Relaxed point defects in Zr2ON2 (C2/m)

Each is one defect in a periodic cell, named by the atoms that it adds and removes. Nearby atoms may have rearranged, and its site needn't be the most stable one. Unless it was free, the lattice is the bulk crystal's, which may come from another functional.

One interstitial Pd atom (N30O15PdZr30, charge +2), loosely relaxed in r2SCAN:
76
Lattice="5.353 1.648 8.105 1.4864 6.592 -8.0986 -6.8394 8.24 -0.0064" pbc="T T T"
Zr -2.865 11.551 -7.052
Zr 0.771 8.178 -6.512
N -3.918 13.183 -5.831
N 0.444 6.508 -5.319
N 0.514 9.825 -5.301
O -1.982 8.268 -5.033
O -1.863 11.507 -5.009
Zr 2.823 6.643 -4.251
Zr -3.982 11.486 -4.215
Pd 0.767 4.935 -4.052
Zr -1.31 6.637 -3.885
Zr -1.013 9.862 -3.811
Zr -0.998 13.189 -3.813
O 3.503 8.264 -3.078
O -3.314 9.853 -3.085
O -3.196 13.192 -3.125
N 1.108 3.375 -2.78
N 1.114 6.49 -2.77
N 1.011 9.859 -2.772
N -1.393 4.94 -2.29
N -1.261 8.187 -2.345
N -1.264 11.507 -2.313
N -1.221 14.865 -2.314
Zr 0.768 8.181 -1.612
Zr -6.083 9.95 -1.603
Zr 0.73 11.502 -1.536
Zr 0.604 4.945 -1.336
Zr -2.457 6.573 -1.064
Zr 4.404 8.247 -1.054
Zr -2.43 13.183 -1.059
Zr -2.409 9.887 -1.039
N 2.436 4.942 -0.299
N -4.404 6.589 -0.314
N 2.428 8.231 -0.296
N -4.4 9.899 -0.312
N 2.425 11.532 -0.276
O 0.005 3.29 0.007
O 0.022 6.574 -0.001
O -6.796 8.239 -0.021
O -0.002 9.882 -0.016
O 0.027 13.192 0.003
N -2.398 4.941 0.297
N 4.444 6.595 0.293
N -2.389 8.231 0.269
N 4.447 9.875 0.299
N -2.389 11.548 0.291
Zr 2.47 3.287 1.045
Zr 2.466 6.593 1.05
Zr -4.337 8.235 1.025
Zr 2.467 9.884 1.039
Zr -0.568 14.828 1.331
Zr -0.692 8.278 1.525
Zr -0.785 4.927 1.638
Zr -0.727 11.6 1.605
N 1.314 1.617 2.318
N 1.259 4.917 2.306
N 1.3 8.272 2.303
N 1.304 11.586 2.34
N -0.969 6.627 2.775
N -0.974 9.919 2.761
N -1.091 13.281 2.762
O 3.363 3.268 3.074
O 3.236 6.591 3.112
O -3.39 8.276 3.102
Zr 1.051 3.287 3.82
Zr 1.034 6.593 3.805
Zr 1.055 9.911 3.803
Zr 4.037 4.892 4.234
Zr -2.502 9.901 4.266
O 1.937 4.914 4.988
O 1.911 8.27 4.999
N -0.481 6.562 5.318
N -0.472 9.949 5.291
N 4.077 3.331 5.772
Zr -0.667 8.264 6.455
Zr 2.886 4.946 7.061

One interstitial Pd atom (N30O15PdZr30), loosely relaxed in r2SCAN:
76
Lattice="5.353 1.648 8.105 1.4864 6.592 -8.0986 -6.8394 8.24 -0.0064" pbc="T T T"
Zr -3.012 11.523 -7.127
Zr 0.76 8.246 -6.537
N -4.084 13.18 -5.789
N 0.507 6.599 -5.328
N 0.514 9.925 -5.349
O -1.899 8.264 -5.032
O -2.046 11.506 -4.931
Zr 2.587 6.588 -4.282
Zr -4.255 11.534 -4.273
Zr -1.05 6.6 -3.854
Zr -1.063 9.893 -3.875
Zr -1.005 13.174 -3.727
O 3.421 8.26 -3.086
O -3.391 9.865 -3.095
O -3.432 13.172 -3.061
N 0.989 3.293 -2.807
N 1.007 6.599 -2.814
N 0.993 9.904 -2.81
N -1.269 4.955 -2.338
N -1.27 8.237 -2.335
N -1.283 11.545 -2.305
N -1.323 14.818 -2.316
Zr 0.762 4.952 -1.604
Zr 0.76 8.239 -1.604
Zr -6.129 9.903 -1.594
Zr 0.734 11.517 -1.543
Zr -2.504 6.594 -1.116
Zr 4.362 8.244 -1.101
Zr -2.467 9.889 -1.086
Zr -2.502 13.176 -1.078
N -4.477 6.593 -0.391
N 2.415 4.934 -0.271
N 2.432 8.251 -0.293
N -4.433 9.934 -0.333
N 2.428 11.489 -0.303
O 0.002 3.31 -0.026
O 0.134 6.595 -0.006
O -6.758 8.254 0.018
O 0.023 9.87 -0.017
O 0.089 13.156 0.069
N -2.448 8.265 0.248
N -2.442 4.928 0.253
N 4.446 6.589 0.257
N 4.461 9.874 0.261
N -2.393 11.537 0.267
Zr -4.5 8.259 0.959
Zr 2.502 3.288 1.072
Zr 2.493 6.599 1.052
Zr 2.516 9.885 1.074
Zr -0.563 4.909 1.479
Zr -0.558 8.276 1.476
Zr 6.098 6.583 1.581
Zr -0.723 11.532 1.561
Pd -2.531 6.599 1.726
N 1.297 1.665 2.3
N 1.387 4.918 2.327
N 1.389 8.271 2.314
N 1.296 11.516 2.31
N -0.979 9.843 2.745
N -0.99 13.168 2.779
N -0.782 6.588 2.861
O 3.438 3.271 3.08
O 3.436 6.592 3.073
O -3.532 8.267 3.162
Zr 1.08 3.302 3.841
Zr 1.077 9.896 3.84
Zr 1.11 6.593 3.851
Zr -2.556 9.88 4.205
Zr 4.288 4.94 4.255
O 1.975 4.943 5.01
O 1.98 8.255 4.983
N -0.508 9.894 5.285
N -0.475 6.593 5.376
N 4.055 3.29 5.765
Zr -0.796 8.266 6.528
Zr 2.903 4.94 7.032

One interstitial Pd atom (N30O15PdZr30, charge -2), loosely relaxed in r2SCAN:
76
Lattice="5.353 1.648 8.105 1.4864 6.592 -8.0986 -6.8394 8.24 -0.0064" pbc="T T T"
Zr -2.844 11.539 -6.914
Zr 0.771 8.172 -6.564
N -3.946 13.131 -5.747
N 0.529 6.528 -5.353
N 0.564 9.849 -5.35
O -1.833 8.185 -5.039
O -1.68 11.529 -5.044
Zr 2.57 6.542 -4.279
Pd 0.749 3.444 -4.075
Zr -3.542 11.545 -3.913
Zr -0.945 6.526 -3.837
Zr -0.942 9.789 -3.834
Zr -0.952 13.296 -3.813
O 3.403 8.218 -3.067
O -3.159 9.666 -3.116
O -3.126 13.42 -3.092
N 1.05 6.55 -2.76
N 0.948 9.844 -2.754
N -1.406 11.531 -2.406
N -1.38 4.948 -2.331
N -1.24 8.091 -2.324
N -5.086 11.581 -2.344
N -1.159 14.961 -2.327
Zr -6.145 9.991 -1.566
Zr 0.721 4.922 -1.52
Zr 0.734 8.193 -1.534
Zr 0.7 11.542 -1.529
Zr -2.539 6.559 -1.112
Zr 4.363 8.313 -1.099
Zr -2.429 9.86 -1.041
Zr -2.393 13.23 -0.997
N 2.413 8.332 -0.268
N -4.409 9.825 -0.277
N 2.375 11.559 -0.283
N 2.47 5.011 -0.248
N -4.458 6.553 -0.232
O -0.142 9.894 -0.091
O 0.1 3.364 0.041
O -6.788 8.281 -0.022
O -0.099 13.132 -0.045
O 0.174 6.57 0.083
N 4.442 6.718 0.24
N -2.4 8.173 0.248
N -2.367 4.954 0.285
N 4.461 9.954 0.26
N -2.421 11.502 0.254
Zr 2.453 3.287 0.997
Zr 2.459 6.656 1.039
Zr -4.343 8.218 1.083
Zr 2.543 9.945 1.097
Zr -0.717 4.962 1.546
Zr -0.741 8.339 1.532
Zr -0.65 14.799 1.487
Zr -0.715 11.641 1.567
N 1.261 1.566 2.315
N 5.071 5.02 2.305
N 1.237 8.382 2.305
N 1.376 11.603 2.342
N 1.405 4.958 2.404
N -0.939 6.664 2.743
N -1.013 9.974 2.749
O -3.349 8.299 3.05
O 3.187 3.112 3.089
O 3.136 6.86 3.159
Zr 0.971 3.217 3.811
Zr 0.932 6.693 3.819
Zr 1.025 9.979 3.795
Zr 3.566 4.97 3.93
Zr -2.54 9.969 4.272
O 1.709 4.97 5.044
O 1.584 8.301 5.164
N -0.566 6.599 5.328
N -0.506 10.064 5.276
N 3.982 3.402 5.759
Zr -0.594 8.364 6.436
Zr 2.855 4.979 6.927

One interstitial Pd atom (N30O15PdZr30, charge -1, atomic moments summing to 0.7 μB), loosely relaxed in r2SCAN:
76
Lattice="5.353 1.648 8.105 1.4864 6.592 -8.0986 -6.8394 8.24 -0.0064" pbc="T T T"
Zr -2.857 11.534 -6.936
Zr 0.76 8.178 -6.557
N -3.975 13.119 -5.728
N 0.527 6.532 -5.351
N 0.564 9.867 -5.348
O -1.821 8.19 -5.052
O -1.713 11.527 -5.051
Zr 2.565 6.54 -4.277
Pd 0.755 3.449 -4.074
Zr -3.54 11.551 -3.897
Zr -0.948 6.523 -3.835
Zr -0.946 9.787 -3.839
Zr -0.954 13.298 -3.814
O 3.406 8.222 -3.07
O -3.16 9.673 -3.119
O -3.132 13.417 -3.08
N 1.053 6.557 -2.76
N 0.944 9.856 -2.757
N -1.408 11.53 -2.413
N -1.357 4.947 -2.331
N -1.24 8.096 -2.334
N -5.088 11.572 -2.339
N -1.155 14.954 -2.332
Zr -6.143 9.977 -1.559
Zr 0.736 4.926 -1.521
Zr 0.734 8.197 -1.534
Zr 0.687 11.537 -1.522
Zr -2.537 6.56 -1.111
Zr 4.363 8.312 -1.106
Zr -2.432 9.853 -1.037
Zr -2.394 13.236 -0.991
N 2.411 8.336 -0.264
N -4.411 9.818 -0.267
N 2.38 11.56 -0.287
N 2.471 5.018 -0.236
N -4.461 6.557 -0.218
O -0.145 9.899 -0.082
O 0.108 3.365 0.044
O -6.795 8.278 -0.02
O -0.098 13.137 -0.045
O 0.167 6.577 0.076
N 4.44 6.724 0.234
N -2.396 8.171 0.245
N 4.463 9.955 0.246
N -2.428 11.5 0.242
N -2.373 4.952 0.286
Zr 2.443 3.286 0.991
Zr 2.46 6.666 1.036
Zr -4.34 8.221 1.089
Zr 2.544 9.943 1.097
Zr -0.7 4.964 1.536
Zr -0.742 8.33 1.539
Zr -0.651 14.815 1.476
Zr -0.732 11.635 1.562
N 1.253 1.57 2.32
N 5.084 5.028 2.306
N 1.239 8.381 2.314
N 1.355 11.598 2.337
N 1.404 4.96 2.411
N -0.937 6.648 2.748
N -1.017 9.971 2.749
O -3.347 8.291 3.046
O 3.192 3.116 3.077
O 3.14 6.851 3.158
Zr 0.974 3.214 3.813
Zr 0.94 6.698 3.822
Zr 1.018 9.981 3.793
Zr 3.573 4.962 3.916
Zr -2.536 9.967 4.27
O 1.742 4.969 5.047
O 1.589 8.295 5.171
N -0.564 6.582 5.328
N -0.504 10.056 5.279
N 3.999 3.408 5.742
Zr -0.591 8.353 6.434
Zr 2.866 4.98 6.947

One interstitial Pd atom (N30O15PdZr30, charge +1, atomic moments summing to 0.9 μB), loosely relaxed in r2SCAN:
76
Lattice="5.353 1.648 8.105 1.4864 6.592 -8.0986 -6.8394 8.24 -0.0064" pbc="T T T"
Zr -3.069 11.516 -7.147
Zr 0.761 8.25 -6.532
N -4.101 13.178 -5.787
N 0.506 6.6 -5.324
N 0.528 9.926 -5.34
O -1.881 8.268 -5.03
O -1.977 11.565 -4.984
Zr 2.574 6.582 -4.281
Zr -4.265 11.54 -4.268
Zr -1.048 6.598 -3.857
Zr -1.05 9.898 -3.873
Zr -0.984 13.17 -3.698
O 3.445 8.238 -3.113
O -3.367 9.886 -3.112
O -3.429 13.171 -3.068
N 0.982 3.301 -2.808
N 1.002 6.597 -2.811
N 0.995 9.889 -2.806
N -1.288 4.958 -2.314
N -1.283 8.237 -2.318
N -1.279 11.535 -2.303
N -1.321 14.819 -2.33
Zr 0.75 4.953 -1.595
Zr 0.75 8.233 -1.59
Zr -6.133 9.91 -1.594
Zr 0.745 11.507 -1.542
Zr -2.516 6.594 -1.147
Zr 4.358 8.249 -1.111
Zr -2.44 9.875 -1.076
Zr -2.518 13.174 -1.081
N -4.482 6.591 -0.414
N 2.405 4.931 -0.266
N 2.431 8.254 -0.293
N -4.417 9.937 -0.348
N 2.448 11.489 -0.309
O -0.034 3.317 -0.032
O 0.115 6.597 0.014
O -6.748 8.256 0.015
O -0.006 9.866 -0.025
O 0.102 13.151 0.069
N 4.448 6.59 0.244
N -2.447 4.986 0.308
N -2.455 8.213 0.294
N 4.468 9.873 0.263
N -2.388 11.536 0.261
Zr -4.556 8.269 0.93
Zr 2.513 3.284 1.074
Zr 2.499 6.598 1.053
Zr 2.529 9.889 1.075
Zr -0.549 4.916 1.5
Zr -0.545 8.269 1.492
Zr 6.081 6.578 1.589
Zr -0.724 11.528 1.562
Pd -2.662 6.601 1.744
N 1.307 1.654 2.294
N 1.39 4.92 2.336
N 1.394 8.271 2.314
N 1.303 11.528 2.311
N -0.966 9.843 2.747
N -0.799 6.59 2.848
N -0.996 13.162 2.782
O 3.449 3.266 3.077
O 3.447 6.595 3.075
O -3.467 8.205 3.099
Zr 1.089 3.296 3.85
Zr 1.083 9.904 3.838
Zr 1.116 6.588 3.867
Zr -2.541 9.875 4.198
Zr 4.281 4.94 4.254
O 1.979 4.94 5.017
O 1.978 8.259 4.97
N -0.512 9.906 5.278
N -0.469 6.589 5.375
N 4.049 3.295 5.771
Zr -0.8 8.277 6.524
Zr 2.933 4.955 7.053

One interstitial Pd atom (N30O15PdZr30, charge +3, atomic moments summing to 0.8 μB), loosely relaxed in r2SCAN:
76
Lattice="5.353 1.648 8.105 1.4864 6.592 -8.0986 -6.8394 8.24 -0.0064" pbc="T T T"
Zr -2.843 11.519 -7.042
Zr 0.765 8.169 -6.508
N -4.004 13.174 -5.733
N 0.36 6.503 -5.33
N 0.508 9.824 -5.31
O -2.01 8.292 -5.042
O -1.844 11.519 -5.041
Zr 2.869 6.65 -4.197
Zr -3.944 11.483 -4.172
Pd 0.765 4.941 -4.058
Zr -1.361 6.642 -3.935
Zr -1.003 9.851 -3.813
Zr -0.971 13.189 -3.809
O 3.518 8.289 -3.064
O -3.301 9.831 -3.071
O -3.157 13.189 -3.105
N 1.168 3.383 -2.781
N 1.195 6.479 -2.762
N 1.011 9.857 -2.774
N -1.311 4.949 -2.378
N -1.253 8.167 -2.354
N -1.262 11.494 -2.324
N -1.206 14.869 -2.316
Zr 0.778 8.171 -1.624
Zr -6.078 9.959 -1.608
Zr 0.722 11.492 -1.529
Zr 0.657 4.945 -1.32
Zr -2.473 6.605 -1.071
Zr 4.411 8.252 -1.057
Zr -2.405 13.175 -1.053
Zr -2.406 9.888 -1.041
N 2.453 4.934 -0.289
N 2.429 8.243 -0.297
N -4.402 9.883 -0.298
N 2.426 11.548 -0.27
N -4.428 6.592 -0.241
O 0.028 3.292 -0.002
O 0.058 6.577 -0.001
O -6.824 8.242 -0.014
O 0.014 9.886 -0.009
O -0.018 13.195 -0.007
N -2.372 4.943 0.23
N 4.427 6.602 0.283
N -2.389 8.223 0.263
N 4.442 9.892 0.287
N -2.39 11.533 0.288
Zr 2.446 6.6 1.043
Zr -4.337 8.265 1.046
Zr 2.451 9.886 1.035
Zr 2.467 3.284 1.052
Zr -0.616 14.831 1.306
Zr -0.683 8.283 1.52
Zr -0.785 4.922 1.629
Zr -0.74 11.604 1.615
N 1.301 1.602 2.335
N 1.249 4.907 2.305
N 1.301 8.281 2.313
N 1.292 11.608 2.347
N -1.163 13.297 2.747
N -0.963 6.626 2.764
N -0.972 9.917 2.764
O 3.357 3.245 3.061
O 3.196 6.589 3.097
O -3.384 8.26 3.097
Zr 1.037 3.286 3.813
Zr 1.013 6.585 3.801
Zr 1.043 9.923 3.803
Zr 4.007 4.885 4.191
Zr -2.483 9.901 4.276
O 1.937 4.923 4.995
O 1.884 8.256 5.033
N -0.483 6.558 5.327
N -0.468 9.95 5.3
N 4.09 3.343 5.761
Zr -0.658 8.263 6.461
Zr 2.888 4.92 7.044

One interstitial Pd atom (N60O30PdZr60, charge +4), relaxed in r2SCAN:
151
Lattice="-5.353 8.24 -8.105 -5.353 -8.24 -8.105 -13.6787 0 -0.0128" pbc="T T T"
O -10.695 0.025 -16.178
N -19.961 -0.01 -15.987
Zr -21.913 -0.02 -15.136
Zr -18.269 -0.011 -14.691
N -9.393 -1.663 -13.887
N -16.279 -0.035 -13.922
N -9.423 1.69 -13.814
N -18.544 1.622 -13.453
N -18.545 -1.624 -13.43
N -11.703 0.009 -13.426
O -14.243 1.519 -13.18
O -14.177 -1.673 -13.111
O -20.979 -0.009 -13.142
Zr -9.656 -3.299 -12.358
Zr -16.486 -1.654 -12.379
Zr -9.631 -0.025 -12.363
Zr -16.546 1.587 -12.413
Zr -9.249 3.226 -12.171
Zr -13.641 3.218 -12.138
Zr -13.253 -3.302 -11.968
Zr -20.096 -1.659 -11.959
Zr -13.276 -0.029 -11.967
Zr -20.035 1.589 -11.927
O -8.729 -4.928 -11.218
O -8.733 -1.674 -11.217
O -15.603 -0.008 -11.197
O -15.653 3.304 -11.205
O -15.698 -3.3 -11.127
O -8.669 1.513 -11.14
O -8.467 4.934 -11.145
N -18.038 -4.974 -10.907
N -11.21 -3.307 -10.896
N -18.039 -1.635 -10.906
N -11.203 0 -10.904
N -18.038 1.617 -10.883
N -10.923 3.396 -10.856
N -18.062 4.933 -10.875
N -13.266 4.958 -10.768
N -13.479 1.684 -10.508
N -13.512 -4.94 -10.44
N -20.293 -3.302 -10.44
N -13.509 -1.663 -10.44
N -20.303 -0.037 -10.422
N -20.297 3.23 -10.437
Zr -18.246 -3.305 -9.752
Zr -11.501 -4.964 -9.683
Zr -11.496 -1.648 -9.687
Zr -11.454 1.669 -9.741
Zr -18.307 3.267 -9.656
Zr -18.303 6.599 -9.66
Zr -18.313 -6.59 -9.649
Zr -18.315 -0.019 -9.65
Zr -11.487 4.934 -9.39
Zr -14.667 -6.582 -9.204
Zr -7.849 -4.962 -9.197
Zr -14.72 -3.302 -9.193
Zr -7.852 -1.642 -9.198
Zr -14.672 -0.021 -9.205
Zr -14.682 3.23 -9.196
Zr -14.672 6.644 -9.209
Zr -7.769 1.618 -9.116
Zr -7.706 4.939 -9.091
N -16.62 -6.594 -8.355
N -9.809 -4.976 -8.423
N -9.809 -1.629 -8.422
N -16.621 -0.009 -8.354
N -9.781 1.671 -8.42
N -16.617 3.296 -8.369
N -9.717 4.937 -8.366
N -16.614 6.582 -8.375
N -16.702 -3.299 -8.252
O -12.215 -6.624 -8.15
O -5.361 -4.932 -8.074
O -12.12 -3.3 -8.075
O -5.362 -1.667 -8.074
O -12.196 0.026 -8.146
O -5.347 1.611 -8.072
O -12.193 3.302 -8.146
O -5.428 4.942 -8.144
O -12.186 6.573 -8.144
N -14.527 4.938 -7.989
N -14.618 -4.943 -7.861
N -7.836 -3.301 -7.855
N -14.613 -1.659 -7.861
N -14.61 1.643 -7.876
N -7.768 -6.573 -7.801
N -7.77 -0.03 -7.803
N -7.742 3.266 -7.799
N -7.745 6.612 -7.799
Zr -9.779 -6.62 -7.103
Zr -9.85 -3.305 -7.131
Zr -9.784 0.022 -7.108
Zr -16.558 -5.005 -7.033
Zr -16.551 -1.596 -7.034
Zr -16.56 1.657 -7.027
Zr -9.7 3.281 -7.022
Zr -16.512 4.942 -7.043
Zr -9.706 6.6 -7.028
Zr -6.07 -3.296 -6.825
Zr -12.93 -4.966 -6.574
Zr -12.92 -1.633 -6.579
Zr -12.914 1.656 -6.585
Zr -6.095 -6.561 -6.481
Zr -6.095 -0.03 -6.48
Zr -6.054 3.288 -6.535
Zr -12.993 4.943 -6.479
Zr -6.053 6.602 -6.538
N -10.939 -5.01 -5.8
N -10.925 -1.595 -5.791
N -10.928 1.676 -5.814
N -4.041 3.304 -5.78
N -10.943 4.943 -5.794
N -4.071 -0.05 -5.709
N -4.283 -3.305 -5.458
N -6.642 -4.838 -5.371
N -13.169 -3.298 -5.36
N -6.643 -1.754 -5.368
N -13.19 0.019 -5.351
N -6.347 1.639 -5.319
N -13.191 3.27 -5.326
N -6.343 4.945 -5.325
O -9.084 -3.316 -5.078
O -8.884 0.136 -5.085
O -15.519 4.94 -5.117
O -15.573 -4.939 -5.03
O -15.571 -1.667 -5.028
O -15.624 1.647 -5.037
O -8.821 3.313 -5.004
Zr -11.229 -3.306 -4.318
Zr -11.2 0.052 -4.307
Zr -4.277 1.666 -4.255
Zr -11.134 3.295 -4.275
Pd -6.101 -3.293 -4.056
Zr -8.329 -1.591 -4.074
Zr -3.891 -1.584 -4.069
Zr -7.918 1.662 -3.859
Zr -14.744 3.295 -3.853
Zr -14.65 -3.303 -3.812
Zr -14.682 0.048 -3.821
O -10.314 -1.666 -3.098
O -10.255 1.646 -3.09
O -3.305 0.127 -3.04
N -12.69 0.015 -2.78
N -5.849 1.629 -2.796
N -5.54 -1.765 -2.737
N -8.128 -0.056 -2.415
N -14.945 -1.598 -2.332
N -14.949 1.676 -2.313
Zr -6.106 -0.041 -1.638
Zr -2.418 0.019 -1.012
N -4.43 -0.027 -0.317
